Relaxed structures: amorphous SiO2/HfO2 with an oxide layer of 75% La and 25% Sc

Each slab has the added oxide between SiO2 below and HfO2 above. Learned potentials melted, quenched and relaxed it. DFT then relaxed only its middle, for up to 12 steps.

A slab (Hf24La6O108Sc2Si24), relaxed in r2SCAN:
164
Lattice="10.5 0 0 0 10.5 0 0 0 29" pbc="T T F"
O 6.786 10.088 5.088
O 1.712 0.873 5.216
O 9.535 0.22 5.293
O 4.285 0.281 5.281
O 4.627 8.132 5.347
O 7.779 2.079 5.647
O 3.583 2.873 5.639
O 4.343 5.45 5.594
O 2.183 6.984 5.662
Si 5.308 9.598 5.698
Si 8.001 0.454 5.825
Si 3.167 1.306 5.848
Si 0.483 0.132 6.027
O 9.868 6.897 5.972
Si 3.774 6.914 6.059
O 8.024 4.979 6.238
O 0.832 9.074 6.301
Si 4.42 4.039 6.422
Si 0.841 7.464 6.45
Si 7.532 3.424 6.571
O 5.934 3.531 6.629
Si 8.569 6.41 6.861
O 7.524 7.674 7.103
O 5.565 9.463 7.295
O 7.997 10.326 7.355
O 0.487 0.898 7.474
O 3.092 1.121 7.454
O 3.866 6.94 7.703
O 8.294 2.97 7.922
O 3.903 4.361 7.936
Si 7.041 9.083 7.857
O 1.005 6.893 7.974
Si 1.804 0.98 8.419
O 9.058 6.115 8.371
Si 3.947 5.738 8.81
O 1.959 9.966 8.951
O 7.244 8.844 9.418
Si 1.296 6.614 9.544
O 1.552 2.017 9.641
O 5.287 5.852 9.629
La 9.378 2.363 9.671
O 2.614 5.704 9.725
Si 9.011 5.868 9.951
O 0.094 5.852 10.307
Si 2.341 9.299 10.34
O 1.512 7.937 10.438
O 8.446 4.438 10.463
O 3.938 9.032 10.502
O 8.054 6.917 10.722
O 4.34 1.06 10.947
Si 7.303 8.518 11.067
O 6.414 9.95 11.347
La 6.29 5.285 11.426
Si 4.838 10.103 11.393
Sc 2.863 2.11 11.46
O 1.816 10.291 11.534
O 8.466 2.039 11.748
O 8.699 9.034 11.868
O 4.181 3.641 11.983
O 6.254 7.647 12.129
O 0.349 3.54 12.721
O 4.324 9.711 12.94
Hf 8.945 3.144 13.166
O 4.461 5.921 13.175
O 1.044 5.975 13.252
Si 9.221 8.664 13.325
O 2.666 1.504 13.401
Si 4.106 4.364 13.412
O 0.385 8.514 13.432
Hf 2.342 10.041 13.441
O 7.77 4.81 13.541
Sc 4.985 7.807 13.669
Si 1.085 4.468 13.819
O 8.583 7.294 13.875
O 2.636 4.113 14.074
Si 1.294 7.295 14.131
O 2.762 7.986 14.07
O 8.927 9.792 14.439
O 5.044 3.837 14.627
Si 7.831 6.061 14.618
O 9.265 1.933 14.667
O 6.971 0.922 15.216
O 6.342 6.533 15.17
O 1.532 10.45 15.211
Si 8.581 0.628 15.296
O 0.522 4.152 15.308
O 5.518 9.168 15.358
O 0.801 6.987 15.635
La 2.369 2.083 15.765
O 8.726 5.594 15.843
Si 5.718 0.216 15.948
O 4.367 1.022 16.149
Hf 5.122 4.771 16.376
O 9.15 0.275 16.77
La 0.52 9.131 16.752
Hf 10.334 5.314 16.883
Hf 6.007 8.138 17.099
O 3.529 3.886 17.208
O 4.752 6.588 17.281
O 6.488 3.935 17.381
O 6.229 10.314 17.475
O 7.729 7.645 17.689
O 2 0.422 17.927
O 10.227 7.045 18.025
O 9.063 4.367 18.172
O 2.37 7.496 18.156
O 1.151 4.133 18.419
O 5.072 8.591 18.9
La 8.227 0.353 18.99
La 4.231 0.358 19.08
Hf 3.135 3.849 19.229
Hf 3.992 6.986 19.231
O 10.358 9.293 19.213
O 4.823 2.575 19.278
Hf 6.43 3.879 19.335
O 4.773 5.138 19.436
Hf 8.546 7.171 19.444
O 10.146 1.804 19.473
Hf 1.042 0.435 19.641
Hf 1.031 7.405 19.59
Hf 10.084 3.88 19.7
O 7.523 2.345 20.017
O 7.417 5.633 20.02
O 2.34 2.078 20.056
O 2.41 5.796 20.07
O 7.716 8.918 20.077
O 2.293 9.181 20.125
O 10.231 5.897 20.172
O 3.738 0.396 21.678
O 8.987 0.393 21.676
O 3.738 3.898 21.679
O 8.989 3.894 21.675
O 3.738 7.397 21.677
O 8.987 7.393 21.675
O 1.21 0.396 21.873
O 6.458 0.394 21.871
O 1.209 3.894 21.874
O 6.46 3.894 21.872
O 1.21 7.396 21.872
O 6.459 7.394 21.871
Hf 2.322 2.146 22.162
Hf 7.572 2.144 22.157
Hf 2.322 5.647 22.162
Hf 7.573 5.644 22.158
Hf 2.324 9.146 22.16
Hf 7.572 9.145 22.158
Hf 4.986 0.393 23.262
Hf 10.236 0.393 23.262
Hf 4.987 3.894 23.263
Hf 10.235 3.894 23.261
Hf 4.986 7.394 23.261
Hf 10.235 7.393 23.261
O 3.688 2.147 23.636
O 8.938 2.147 23.633
O 8.938 5.646 23.634
O 3.688 5.651 23.637
O 3.689 9.147 23.637
O 8.938 9.145 23.633
O 0.88 2.144 23.685
O 6.131 2.144 23.684
O 0.879 5.644 23.683
O 6.131 5.643 23.683
O 0.88 9.145 23.685
O 6.132 9.143 23.681

A slab (Hf24La6O108Sc2Si24), relaxed in r2SCAN:
164
Lattice="10.5 0 0 0 10.5 0 0 0 29" pbc="T T F"
O 10.209 9.089 5.271
O 5.078 9.391 5.336
O 7.659 10.104 5.261
O 9.969 1.146 5.358
O 5.818 1.536 5.375
O 4.571 6.675 5.452
O 2.568 8.235 5.471
O 1.618 2.688 5.621
Si 6.171 0 5.837
O 4.926 4.071 5.822
Si 9.177 10.267 5.791
O 2.42 5.132 5.862
Si 4.148 8.184 5.925
O 7.561 3.459 6.01
Si 1.2 8.951 5.985
O 1.77 10.483 5.997
Si 0.911 1.338 6.127
Si 6.017 2.934 6.215
Si 4.015 5.354 6.24
Si 1.333 4.062 6.456
O 10.188 4.301 6.462
Si 8.727 3.839 7.1
O 0.701 8.116 7.289
O 9.097 10.41 7.431
O 6.209 0.022 7.467
O 4.386 8.223 7.548
O 0.667 1.459 7.727
O 5.759 2.565 7.786
O 4.184 5.686 7.849
O 1.819 3.884 7.977
O 8.077 5.046 7.961
O 8.884 2.545 8.073
Si 9.695 1.157 8.317
Si 5.887 1.155 8.576
Si 4.749 7.035 8.608
O 6.361 6.863 8.818
Si 0.97 7.788 8.824
O 1.686 6.333 8.963
Si 7.323 5.66 9.224
O 4.514 0.766 9.321
Si 1.62 4.73 9.386
O 1.958 8.896 9.426
O 10.026 7.857 9.572
O 7.077 0.989 9.731
O 9.798 0.786 9.876
O 4.206 7.577 10.023
O 2.889 4.136 10.282
O 0.313 4.578 10.29
O 6.636 4.628 10.285
O 1.627 1.778 10.593
O 8.098 6.429 10.561
Si 2.965 8.474 10.618
O 7.985 9.083 10.755
Si 4.372 0.556 10.914
Si 9.053 7.85 10.856
Si 7.331 0.051 11.07
Si 0.197 1.26 11.161
Si 2.654 2.852 11.273
O 3.329 9.907 11.281
O 4.043 1.998 11.555
O 5.737 10.39 11.556
Si 7.002 5.463 11.668
O 2.335 7.588 11.764
O 9.933 2.393 12.052
O 0.237 0.053 12.24
O 9.736 7.5 12.244
O 5.82 6.256 12.37
O 7.911 0.547 12.499
La 0.011 4.765 12.605
O 2.084 3.314 12.683
O 7.961 4.809 12.745
Sc 3.771 6.707 13.136
O 2.002 5.816 13.604
La 1.005 8.492 13.632
Hf 9.559 1.176 13.741
O 3.579 8.406 14.112
La 6.011 10.327 14.139
O 10.39 2.738 14.714
O 5.222 1.735 14.827
La 2.875 3.961 14.761
La 6.872 5.557 14.824
O 4.53 5.676 14.786
O 0.167 10.437 14.804
O 9.579 5.551 15.176
O 6.529 8.203 15.173
O 7.973 1.063 15.256
O 2.665 1.488 15.531
O 9.126 8.335 15.747
O 1.304 7.591 15.834
O 7.795 3.65 15.858
Sc 1.103 0.73 16.327
Hf 9.947 3.873 16.332
Si 7.631 8.225 16.343
La 3.585 7.859 16.369
Si 7.74 2.14 16.491
O 1.298 4.748 16.453
Hf 4.358 1.417 16.552
Hf 10.198 6.877 16.641
O 4.972 9.999 16.663
O 7.62 6.712 16.972
O 4.019 3.299 17.272
O 2.049 9.752 17.349
O 6.392 2.002 17.364
O 9.083 2.238 17.458
O 1.096 2.438 17.529
O 7.39 9.285 17.576
O 9.456 5.197 17.92
O 3.075 6.004 17.892
Hf 2.361 4.132 18.115
O 5.721 5.423 18.409
O 10.107 8.087 18.428
O 4.75 8.116 18.728
Hf 5.559 9.922 18.655
O 4.549 1.139 18.804
Hf 7.669 5.703 18.814
O 9.958 0.113 18.868
Hf 5.38 3.086 19.049
Hf 1.234 9.254 19.058
Hf 0.177 2.017 19.254
Hf 8.573 9.267 19.277
Hf 4.165 6.311 19.484
O 7.165 0.207 19.669
O 1.665 0.693 19.709
O 1.208 3.826 19.668
O 7.196 3.883 19.677
O 3.848 4.179 19.699
O 7.531 7.515 19.698
O 2.23 7.662 19.726
O 0.426 2.306 21.301
O 5.677 2.308 21.305
O 0.431 5.809 21.304
O 5.68 5.807 21.305
O 0.429 9.311 21.304
O 5.68 9.309 21.306
O 2.955 2.308 21.503
O 8.205 2.307 21.501
O 2.958 5.806 21.502
O 8.208 5.807 21.499
O 2.958 9.308 21.502
O 8.206 9.308 21.508
Hf 1.844 0.556 21.787
Hf 7.094 0.557 21.791
Hf 1.844 4.057 21.788
Hf 7.093 4.057 21.788
Hf 1.846 7.557 21.788
Hf 7.095 7.557 21.79
Hf 4.429 2.307 22.893
Hf 9.681 2.306 22.889
Hf 4.432 5.806 22.892
Hf 9.68 5.806 22.889
Hf 4.431 9.307 22.891
Hf 9.684 9.306 22.892
O 0.479 0.558 23.261
O 3.286 0.558 23.314
O 5.728 0.559 23.263
O 8.538 0.559 23.317
O 0.476 4.057 23.259
O 3.285 4.058 23.317
O 5.727 4.056 23.262
O 8.536 4.057 23.312
O 0.478 7.559 23.26
O 3.288 7.558 23.314
O 5.728 7.555 23.262
O 8.537 7.554 23.316

A slab (Hf24La6O108Sc2Si24), relaxed in r2SCAN:
164
Lattice="10.5 0 0 0 10.5 0 0 0 30" pbc="T T F"
O 7.376 3.233 5.329
O 6.539 0.26 5.737
Si 7.037 1.801 6.114
O 9.09 5.178 6.229
O 6.461 5.6 6.283
Si 7.638 4.477 6.37
O 8.537 1.467 6.642
O 4.227 7.091 6.743
O 10.352 9.984 6.699
O 6.605 8.215 6.802
O 0.634 2.072 6.922
O 5.668 2.308 6.854
O 10.481 7.232 6.957
Si 6.073 9.755 6.954
Si 5.798 6.813 7.112
O 4.453 9.65 7.091
Si 9.944 0.983 7.228
O 2.06 8.692 7.224
O 3.15 3.108 7.319
O 0.946 4.693 7.331
Si 10.15 5.696 7.354
Si 0.469 8.68 7.474
Si 3.575 8.362 7.561
Si 1.544 3.213 7.66
O 7.687 3.846 7.868
Si 4.573 2.698 7.98
O 6.627 10.364 8.369
O 5.784 6.479 8.719
O 9.738 0.863 8.829
O 9.519 5.755 8.848
O 4.537 1.378 8.936
O 5.279 3.87 8.894
O 3.736 7.984 9.15
O 0.088 8.867 9.056
O 1.504 2.949 9.248
Si 6.876 3.673 9.252
Si 5.978 0.838 9.501
O 7.035 2.091 9.586
Si 10.405 10.277 9.837
Si 4.801 7.039 9.911
O 1.332 0.428 10.213
O 7.61 4.629 10.304
Si 8.802 5.721 10.264
Si 1.412 2.031 10.586
O 8.127 7.144 10.579
O 3.983 5.964 10.817
O 5.709 7.861 10.982
O 5.784 0.502 11.082
O 9.484 10.024 11.138
O 2.794 2.104 11.459
O 0.152 2.44 11.465
O 9.819 5.422 11.48
Si 7.049 7.427 11.758
O 6.563 3.054 12.1
Si 6.043 1.552 12.327
O 1.729 5.939 12.253
Si 3.319 6.236 12.297
O 10.286 7.857 12.504
Si 9.32 9.183 12.525
Si 0.194 6.268 12.572
O 7.724 8.664 12.58
O 3.463 7.798 12.658
O 6.87 6.175 12.809
Si 3.18 1.408 12.857
O 3.108 10.303 12.897
La 9.119 2.26 13.044
O 4.7 1.844 13.208
O 7.106 0.882 13.321
O 4.07 5.373 13.432
Sc 5.854 4.38 13.515
Si 3.421 8.978 13.765
O 9.431 10.183 13.758
O 10.227 5.696 14.014
O 2.321 1.987 14.051
O 7.773 3.912 14.439
Sc 8.263 5.943 14.404
O 4.86 8.949 14.565
O 10.468 2.489 14.884
O 2.274 8.601 14.856
La 7.186 9.815 14.939
O 7.945 7.76 15.156
Si 1.388 1.895 15.347
O 5.741 4.896 15.543
La 4.462 6.834 15.848
O 1.336 0.461 16.097
La 0.23 4.606 16.367
O 8.509 5.606 16.378
O 1.989 2.9 16.486
Hf 1.112 8.861 16.532
Hf 7.307 3.849 16.57
O 0.1 7.106 16.732
O 9.48 9.401 16.7
O 6.478 2.052 17.09
O 9.099 3.111 17.059
Hf 8.681 7.569 17.07
O 6.221 7.404 17.206
O 2.639 7.554 17.292
La 9.525 1.006 18.01
La 2.536 1.402 18.314
O 1.171 9.878 18.39
O 7.174 4.755 18.488
O 1.183 4.902 18.539
O 7.535 10.182 18.551
O 4.541 0.187 18.709
O 4.311 5.698 18.807
Hf 6.28 1.28 18.925
Hf 6.223 6.546 18.984
Hf 2.23 6.593 19.021
O 8.152 7.5 19.1
O 0.509 2.162 19.357
O 8.093 2.095 19.619
O 0.554 7.431 19.689
O 2.893 2.986 19.927
O 5.697 2.883 20.002
O 2.968 8.124 20.119
Hf 0.935 3.86 20.222
O 5.871 8.107 20.202
Hf 7.744 9.159 20.235
Hf 7.74 3.896 20.262
Hf 4.304 4.278 20.334
Hf 1.006 9.203 20.293
Hf 4.35 9.501 20.346
O 9.605 10.016 20.598
O 9.567 4.686 20.664
O 2.6 0.067 20.802
O 6.194 0.071 20.809
O 6.174 5.324 20.818
O 2.516 5.352 20.82
O 0.858 4.036 22.441
O 4.352 4.037 22.44
O 7.855 4.041 22.435
O 0.852 9.287 22.438
O 4.361 9.288 22.436
O 7.851 9.289 22.438
O 0.854 1.312 22.638
O 4.357 1.312 22.632
O 7.855 1.317 22.623
O 0.857 6.561 22.634
O 4.355 6.564 22.63
O 7.854 6.564 22.631
Hf 2.604 0.199 22.921
Hf 6.107 0.197 22.921
Hf 9.602 0.199 22.922
Hf 2.606 5.447 22.926
Hf 6.104 5.448 22.921
Hf 9.605 5.45 22.921
Hf 0.855 2.785 24.025
Hf 4.357 2.781 24.023
Hf 7.855 2.783 24.017
Hf 0.855 8.033 24.021
Hf 4.356 8.033 24.021
Hf 7.854 8.034 24.022
O 2.607 1.634 24.449
O 6.109 1.632 24.446
O 9.6 1.635 24.448
O 2.604 4.075 24.399
O 6.103 4.074 24.391
O 9.603 4.077 24.392
O 2.607 6.885 24.449
O 6.104 6.883 24.448
O 9.605 6.885 24.447
O 2.605 9.326 24.39
O 6.104 9.325 24.396
O 9.6 9.326 24.393

A slab (Hf24La6O108Sc2Si24), relaxed in r2SCAN:
164
Lattice="10.5 0 0 0 10.5 0 0 0 30" pbc="T T F"
O 6.931 1.698 5.432
O 6.355 4.455 5.662
O 7.755 9.486 5.656
O 8.863 3.273 5.781
O 6.727 7.056 5.931
O 9.401 7.14 6.019
Si 7.271 3.165 6.076
Si 6.895 0.259 6.234
O 5.298 10.439 6.236
O 0.881 2.665 6.269
O 4.234 6.1 6.346
Si 8.002 7.991 6.318
Si 5.842 5.8 6.477
O 1.516 6.285 6.485
O 3.029 1.208 6.854
Si 10.006 3.238 6.918
O 3.01 3.944 6.876
Si 10.464 6.344 7.025
Si 2.876 5.554 7.07
Si 2.219 2.569 7.188
Si 4.367 0.51 7.439
O 10.113 4.796 7.364
O 7.133 3.147 7.689
O 7.339 0.576 7.792
O 8.03 8.326 7.903
O 6.109 5.636 8.064
O 9.803 2.257 8.237
O 5.075 1.674 8.342
O 10.271 7.116 8.449
O 4.183 9.731 8.402
Si 6.678 1.872 8.559
O 2.779 5.827 8.67
O 1.797 2.549 8.768
Si 8.895 7.682 9.107
Si 0.354 2.858 9.466
Si 6.238 6.354 9.51
O 5.139 7.544 9.617
O 0.884 4.381 9.836
O 7.798 6.74 9.836
Si 4.642 9.089 9.861
O 6.472 2.632 10.009
Si 2.438 4.952 10.03
O 9.482 8.832 10.041
O 3.767 3.945 10.39
O 5.959 5.223 10.619
O 5.984 9.717 10.594
Si 5.41 3.707 10.711
O 3.28 9.26 10.746
O 10.234 2.347 10.861
O 2.101 5.882 11.338
Si 9.807 8.598 11.604
O 10.137 7.014 11.917
O 0.691 9.408 11.873
Si 2.323 9.584 12.033
Si 6.853 9.829 12.02
O 7.198 0.903 12.088
O 8.313 8.996 12.202
O 5.735 3.25 12.257
Si 0.785 5.909 12.346
Si 10.033 2.925 12.41
O 2.545 0.638 12.478
O 0.114 4.445 12.51
O 8.444 3.02 12.767
Si 6.992 2.277 12.912
O 2.827 8.565 13.163
O 5.951 9.32 13.232
O 0.347 1.893 13.348
Si 1.833 1.362 13.804
O 1.379 6.39 13.777
O 4.061 6.465 14.178
Si 2.704 7.311 14.18
O 6.347 2.083 14.358
O 2.679 2.59 14.381
La 4.585 4.096 14.518
La 7.072 7.362 14.497
O 1.943 0.143 14.888
La 5.01 0.055 15.1
O 8.414 8.93 15.171
O 8.797 6.049 15.692
O 2.328 7.869 15.666
O 6.136 5.499 15.755
O 9.44 1.098 16.133
O 5.674 8.423 16.069
O 3.105 4.774 16.192
O 4.481 2.319 16.352
Hf 1.87 9.89 16.733
La 0.346 6.388 16.761
Hf 8.832 9.879 16.753
O 6.64 0.353 16.874
Hf 2.538 2.972 16.887
O 8.111 3.279 16.879
O 0.632 3.833 16.891
La 4.142 6.64 17
Hf 7.673 5.18 17.117
O 0.135 8.952 17.122
O 1.443 1.264 17.32
Sc 6.263 2.365 17.283
O 3.819 9.801 17.259
Hf 9.927 2.369 17.533
Hf 5.826 9.313 18.021
O 5.979 4.327 18.13
O 9.054 6.083 18.347
O 7.886 9.054 18.411
O 2.211 7.183 18.481
O 5.686 7.349 18.629
O 2.818 3.278 18.787
O 9.676 0.762 18.992
O 5.877 1.96 19.192
O 9.269 3.372 19.298
O 5.403 9.767 19.916
Hf 5.637 3.93 20.064
Sc 8.875 9.105 20.131
O 4.174 5.341 20.335
Hf 2.136 7.111 20.434
O 1.26 5.317 20.471
O 6.891 5.377 20.544
Hf 9.246 1.876 20.581
Hf 2.363 3.662 20.602
La 9.281 5.524 20.556
Hf 5.693 7.042 20.606
O 7.917 0.195 20.845
Hf 6.054 0.857 20.811
O 0.366 8.012 20.907
O 0.602 2.705 21.143
O 7.552 7.921 21.075
O 7.365 2.717 21.165
O 4.173 2.768 21.166
O 3.908 7.889 21.155
O 2.267 1.429 22.791
O 5.769 1.43 22.79
O 9.265 1.423 22.788
O 2.261 6.678 22.788
O 5.767 6.68 22.785
O 9.27 6.673 22.786
O 9.266 3.949 22.982
O 2.267 3.954 22.979
O 5.766 3.956 22.976
O 2.267 9.204 22.98
O 5.766 9.206 22.977
O 9.268 9.2 22.979
Hf 0.517 2.835 23.271
Hf 4.016 2.839 23.271
Hf 7.515 2.836 23.272
Hf 0.516 8.084 23.272
Hf 4.015 8.09 23.269
Hf 7.516 8.087 23.267
Hf 2.267 0.171 24.372
Hf 5.768 0.172 24.37
Hf 9.267 0.169 24.37
Hf 2.266 5.422 24.37
Hf 5.767 5.423 24.367
Hf 9.267 5.421 24.371
O 0.514 1.461 24.742
O 4.017 1.464 24.742
O 7.517 1.463 24.746
O 0.514 6.712 24.747
O 4.015 6.714 24.738
O 7.516 6.714 24.738
O 0.518 4.27 24.797
O 4.017 4.273 24.797
O 7.514 4.273 24.797
O 0.517 9.52 24.798
O 4.018 9.522 24.798
O 7.516 9.521 24.794

A slab (Hf24La6O108Sc2Si24), relaxed in r2SCAN:
164
Lattice="10.5 0 0 0 10.5 0 0 0 30" pbc="T T F"
O 0.493 5.216 5.493
O 2.573 7.153 5.681
O 10.473 7.84 5.936
O 10.097 2.412 6.097
Si 1.056 6.641 6.119
O 5.292 7.533 6.201
O 3.752 9.564 6.233
O 7.954 8.522 6.346
Si 0.107 3.94 6.485
Si 3.743 7.962 6.533
O 7.368 5.939 6.561
O 5.491 1.182 6.699
Si 6.806 7.455 6.816
O 10.063 10.273 6.823
Si 9.496 8.738 6.888
O 2.925 1.389 6.972
Si 4.159 0.345 7.125
O 8.011 1.134 7.233
Si 9.605 1.288 7.205
O 1.523 3.655 7.189
O 6.892 3.44 7.353
O 9.396 4.462 7.423
Si 6.64 1.864 7.631
Si 7.82 4.749 7.586
O 1.114 6.364 7.711
Si 2.595 2.684 7.863
O 3.295 7.754 8.098
O 3.906 3.559 8.182
O 6.683 7.696 8.428
O 9.544 8.254 8.45
O 5.128 5.672 8.65
O 10.08 1.79 8.699
O 4.412 10.347 8.662
Si 2.109 6.927 8.843
O 7.615 5.301 9.105
O 6.284 1.548 9.196
O 2.072 2.208 9.299
Si 4.027 4.717 9.303
Si 6.416 6.373 9.313
O 2.708 5.622 9.622
O 1.34 8.014 9.741
Si 5.006 0.726 9.893
Si 10.321 8.601 9.87
O 10.263 10.189 10.196
Si 9.999 1.306 10.252
O 3.999 1.694 10.632
O 4.795 4.147 10.586
O 8.569 1.844 10.741
Si 2.268 2.078 10.92
O 6.324 6.509 10.92
O 0.496 2.336 11.066
O 9.696 7.756 11.1
O 5.474 10.185 11.103
La 9.185 4.207 11.288
O 2.063 0.647 11.712
O 2.687 3.39 11.868
Si 4.261 3.757 12.072
O 4.665 7.837 12.318
Si 5.598 6.505 12.394
Si 5.028 9.41 12.506
La 7.297 1.238 12.565
Si 10.229 7.218 12.597
O 7.789 3.594 12.85
O 4.569 5.263 12.789
O 9.609 5.759 12.764
O 1.293 7.239 12.866
O 5.169 2.805 12.984
O 9.353 0.403 13.1
Si 2.322 0.366 13.257
O 3.682 9.916 13.267
O 6.327 9.617 13.422
O 6.671 6.455 13.585
O 9.507 8.275 13.692
O 1.158 9.846 13.842
Si 10.011 9.827 14.052
O 2.516 1.555 14.267
La 6.43 4.072 14.497
La 2.575 7.912 14.639
O 7.396 1.731 14.885
La 7.203 8.271 15.136
O 4.875 7.957 15.366
O 9.601 10.002 15.605
Sc 3.137 1.353 16.145
O 5.09 1.957 16.068
Si 6.592 1.422 16.273
O 2.688 6.674 16.533
O 2.479 9.958 16.5
La 9.835 1.635 16.613
O 1.573 2.544 16.683
O 6.813 10.351 16.774
O 6.738 6.522 16.863
Hf 4.602 7.082 17.115
O 7.5 2.46 17.206
O 4.237 5.442 18.257
O 3.189 1.197 18.389
Hf 2.148 9.815 18.448
O 3.431 8.161 18.462
O 0.663 0.797 18.585
O 9.975 2.977 18.567
O 0.856 8.153 18.648
O 5.801 8.152 18.577
Hf 1.736 2.743 18.655
Sc 2.176 6.452 18.696
O 1.286 4.7 18.829
O 5.837 1.192 18.861
Hf 7.201 6.513 18.865
Hf 6.913 9.905 18.855
O 6.593 4.571 19.009
O 8.369 0.743 19.198
Hf 7.278 2.7 19.262
O 8.284 8.413 19.252
O 9.041 5.993 19.372
O 3.441 3.147 19.922
Hf 10.158 4.511 20.135
Hf 4.704 4.768 20.111
Hf 10.07 8 20.145
Hf 4.361 1.3 20.173
Hf 9.982 1.264 20.236
O 3.338 9.947 20.249
Hf 4.48 8.175 20.281
O 3.429 6.42 20.439
O 8.69 2.997 20.646
O 6.027 6.525 20.615
O 0.868 2.752 20.692
O 5.823 2.86 20.733
O 0.644 6.367 20.722
O 5.95 9.798 20.658
O 0.286 9.86 20.697
O 4.744 1.136 22.342
O 9.994 1.133 22.338
O 4.744 4.639 22.344
O 9.995 4.634 22.334
O 4.743 8.136 22.345
O 9.993 8.133 22.335
O 2.024 1.132 22.541
O 7.274 1.132 22.528
O 2.025 4.631 22.538
O 7.274 4.632 22.529
O 2.024 8.134 22.54
O 7.27 8.13 22.536
Hf 0.911 2.882 22.823
Hf 6.159 2.881 22.819
Hf 0.911 6.382 22.82
Hf 6.157 6.38 22.827
Hf 0.91 9.881 22.823
Hf 6.159 9.882 22.822
Hf 3.498 1.132 23.929
Hf 8.745 1.13 23.92
Hf 3.496 4.632 23.93
Hf 8.747 4.629 23.919
Hf 3.496 8.132 23.931
Hf 8.748 8.128 23.921
O 4.794 2.885 24.296
O 7.601 2.879 24.343
O 10.042 2.884 24.294
O 4.793 6.383 24.306
O 7.601 6.378 24.349
O 10.043 6.379 24.291
O 4.795 9.884 24.3
O 7.602 9.883 24.343
O 10.043 9.878 24.294
O 2.351 2.882 24.355
O 2.351 6.383 24.35
O 2.352 9.883 24.354

A slab (Hf24La6O108Sc2Si24), relaxed in r2SCAN:
164
Lattice="10.5 0 0 0 10.5 0 0 0 29" pbc="T T F"
O 1.396 0.926 5.027
O 4.021 1.155 5.069
O 2.792 8.955 5.074
O 6.609 2.054 5.222
O 0.823 3.657 5.332
Si 2.76 0.124 5.487
O 9.337 1.757 5.474
O 4.261 6.503 5.524
O 4.731 3.863 5.597
Si 0.438 2.083 5.717
Si 5.057 2.26 5.755
O 1.676 6.366 5.921
Si 2.963 7.455 5.904
O 9.622 5.495 6.134
Si 7.914 2.068 6.227
Si 0.707 5.04 6.271
Si 5.08 5.308 6.322
O 6.716 5.609 6.335
O 8.079 3.522 6.932
Si 8.201 5.135 6.904
O 2.84 0.066 7.106
O 0.707 1.94 7.299
O 7.493 1.018 7.418
O 5.08 1.998 7.368
O 3.342 8.028 7.382
O 5.368 9.921 7.681
O 1.086 4.467 7.783
O 4.499 5.243 7.851
Si 3.788 9.513 7.875
Si 6.01 0.874 8.097
O 8.447 5.785 8.361
Si 0.792 3.009 8.502
O 0.431 6.448 9.255
O 9.096 8.208 9.27
Si 9.317 6.606 9.432
O 9.991 2.722 9.464
O 2.053 2.812 9.475
Si 4.573 5.28 9.47
O 3.607 9.624 9.476
O 5.871 1.274 9.651
O 3.066 5.749 9.906
O 8.88 0.315 10.035
O 4.961 3.822 10.048
O 5.696 6.38 10.007
Si 1.679 6.468 10.289
Si 8.654 9.247 10.445
Si 9.764 1.572 10.629
Si 5.136 2.317 10.697
O 2.037 8.017 10.679
O 7.079 8.787 10.658
O 8.72 6.025 10.829
O 0.857 0.978 10.934
Si 2.102 2.131 10.945
Si 3.389 8.951 10.918
O 3.648 1.726 11.072
Si 6.113 7.545 11.089
O 4.681 8.173 11.502
O 1.024 5.846 11.607
O 9.61 9.045 11.729
O 9.19 2.155 11.993
O 6.014 2.339 12.018
O 1.62 3.128 12.13
O 2.854 9.89 12.084
Si 8.191 5.861 12.355
O 6.856 6.886 12.421
Hf 0.932 9.48 12.47
O 7.521 4.519 12.935
O 3.755 4.346 13.091
Si 0.605 6.306 13.098
Sc 7.531 2.445 13.253
O 9.487 6.246 13.259
Si 2.296 3.872 13.446
O 1.156 7.772 13.486
O 0.927 0.273 13.85
Sc 5.525 4.47 13.884
O 1.41 5.189 13.966
O 8.668 1.287 14.471
Hf 0.062 1.985 14.577
O 2.013 2.837 14.656
O 6.132 2.908 14.819
O 4.903 5.478 15.49
O 9.779 3.58 15.731
O 8.293 5.824 15.914
La 6.528 7.26 15.946
La 2.591 0.032 15.963
La 2.602 6.577 16.243
O 0.44 1.166 16.263
Si 9.572 5.048 16.449
O 1.355 8.715 16.541
La 8.394 0.567 16.648
O 0.571 5.625 16.579
O 4.308 8.352 16.611
O 8.03 8.811 16.733
La 4.911 3.318 17.076
O 3.066 1.892 17.191
La 1.143 3.145 17.673
O 6.73 1.882 17.937
O 3.068 4.778 17.964
O 9.326 4.717 18.12
O 9.504 2.083 18.306
O 6.43 4.572 18.345
O 6.336 7.311 18.268
O 2.861 9.957 18.381
O 9.735 9.976 18.405
Hf 1.02 8.778 18.489
O 6.271 9.81 18.503
Hf 4.574 8.599 18.636
O 2.408 7.315 18.685
Hf 7.938 3.244 18.825
O 10.023 7.455 18.844
Hf 8.079 8.527 18.797
O 1.19 1.84 19.724
O 4.558 1.845 19.696
Hf 2.966 5.664 19.8
Hf 2.906 0.785 19.922
Hf 6.229 0.76 19.895
Hf 9.848 0.813 19.928
Hf 9.667 5.824 19.904
Hf 6.221 5.889 19.861
O 4.534 7.067 19.96
O 1.03 4.937 20.205
O 7.961 7.008 20.153
O 7.959 1.87 20.3
O 8.079 4.543 20.408
O 4.583 4.604 20.405
O 1.026 9.824 20.351
O 4.527 9.845 20.392
O 8.089 9.836 20.372
O 2.805 0.523 22.021
O 6.295 0.523 22.022
O 9.795 0.523 22.019
O 2.803 5.772 22.02
O 6.297 5.773 22.02
O 9.799 5.774 22.019
O 2.801 3.242 22.21
O 6.303 3.243 22.212
O 9.799 3.243 22.208
O 2.799 8.493 22.22
O 6.293 8.492 22.221
O 9.795 8.494 22.223
Hf 1.051 4.357 22.497
Hf 4.552 4.36 22.497
Hf 8.051 4.357 22.498
Hf 1.047 9.605 22.503
Hf 4.547 9.61 22.509
Hf 8.044 9.606 22.506
Hf 2.799 1.771 23.604
Hf 6.299 1.772 23.606
Hf 9.797 1.77 23.602
Hf 2.797 7.018 23.608
Hf 6.294 7.017 23.61
Hf 9.796 7.017 23.609
O 1.047 0.471 23.976
O 4.548 0.475 23.985
O 8.044 0.472 23.978
O 1.048 2.913 24.022
O 4.55 2.917 24.023
O 8.052 2.915 24.028
O 1.047 5.718 23.975
O 4.548 5.72 23.979
O 8.048 5.72 23.977
O 1.047 8.161 24.031
O 4.544 8.164 24.038
O 8.043 8.161 24.033
